Relaxed surfaces of ScInN2 (Pmma)

Miller indices refer to the conventional cell with roughly a = 4.6 Å, b = 3.7 Å, c = 6.4 Å. A slab's termination, or an adsorbate's site, needn't be the most stable one. Unless it was free, the lattice is the bulk crystal's, which may come from another functional.

A (100) slab (6 In, 12 N and 6 Sc atoms), relaxed in r2SCAN:
24
Lattice="3.7426 0 0 0 6.4814 0 0 0 26.4882" pbc="T T F"
N 1.871 2.144 7.421
In 1.871 4.333 7.444
N 0 5.467 7.507
Sc 0 1.11 7.558
N 0 0.997 9.75
In 1.871 2.149 9.753
N 1.871 4.329 9.784
Sc 0 5.351 9.772
Sc 0 1.098 12.089
N 1.871 2.144 12.076
In 1.871 4.341 12.088
N 0 5.477 12.101
N 0 1.004 14.388
In 1.871 2.141 14.4
N 1.871 4.337 14.413
Sc 0 5.384 14.399
Sc 0 1.13 16.717
N 1.871 2.152 16.704
In 1.871 4.333 16.736
N 0 5.484 16.738
Sc 0 5.372 18.93
N 0 1.014 18.981
In 1.871 2.148 19.044
N 1.871 4.338 19.068

A (001) slab (4 In, 8 N and 4 Sc atoms), relaxed in r2SCAN:
16
Lattice="3.7426 0 0 0 4.6353 0 0 0 25.6758" pbc="T T F"
N 1.871 1.159 7.501
In 1.871 3.476 7.509
Sc 0 1.159 8.477
N 0 3.476 8.587
N 0 1.159 10.609
Sc 0 3.476 10.712
In 1.871 1.159 11.73
N 1.871 3.476 11.746
N 1.871 1.159 13.93
In 1.871 3.476 13.945
Sc 0 1.159 14.964
N 0 3.476 15.067
N 0 1.159 17.089
Sc 0 3.476 17.199
In 1.871 1.159 18.167
N 1.871 3.476 18.175

A (100) slab (10 In, 20 N and 10 Sc atoms), relaxed in r2SCAN with the first 16 atoms held:
40
Lattice="3.7426 0 0 0 6.4814 0 0 0 35.7588" pbc="T T F"
N 0 1.006 14.403
In 1.871 2.139 14.403
N 1.871 4.334 14.403
Sc 0 5.381 14.403
Sc 0 1.1 16.721
N 1.871 2.147 16.721
In 1.871 4.342 16.721
N 0 5.476 16.721
N 0 1.006 19.038
In 1.871 2.139 19.038
N 1.871 4.334 19.038
Sc 0 5.381 19.038
Sc 0 1.1 21.356
N 1.871 2.147 21.356
In 1.871 4.342 21.356
N 0 5.476 21.356
N 1.871 2.143 7.422
In 1.871 4.332 7.444
N 0 5.467 7.508
Sc 0 1.11 7.559
N 0 0.999 9.752
In 1.871 2.149 9.754
N 1.871 4.329 9.785
Sc 0 5.352 9.772
Sc 0 1.097 12.089
N 1.871 2.142 12.079
In 1.871 4.342 12.088
N 0 5.48 12.097
N 0 1.001 23.662
In 1.871 2.14 23.671
N 1.871 4.339 23.68
Sc 0 5.385 23.67
Sc 0 1.13 25.987
N 1.871 2.153 25.974
In 1.871 4.333 26.005
N 0 5.482 26.007
Sc 0 5.372 28.2
N 0 1.015 28.251
In 1.871 2.149 28.314
N 1.871 4.338 28.337
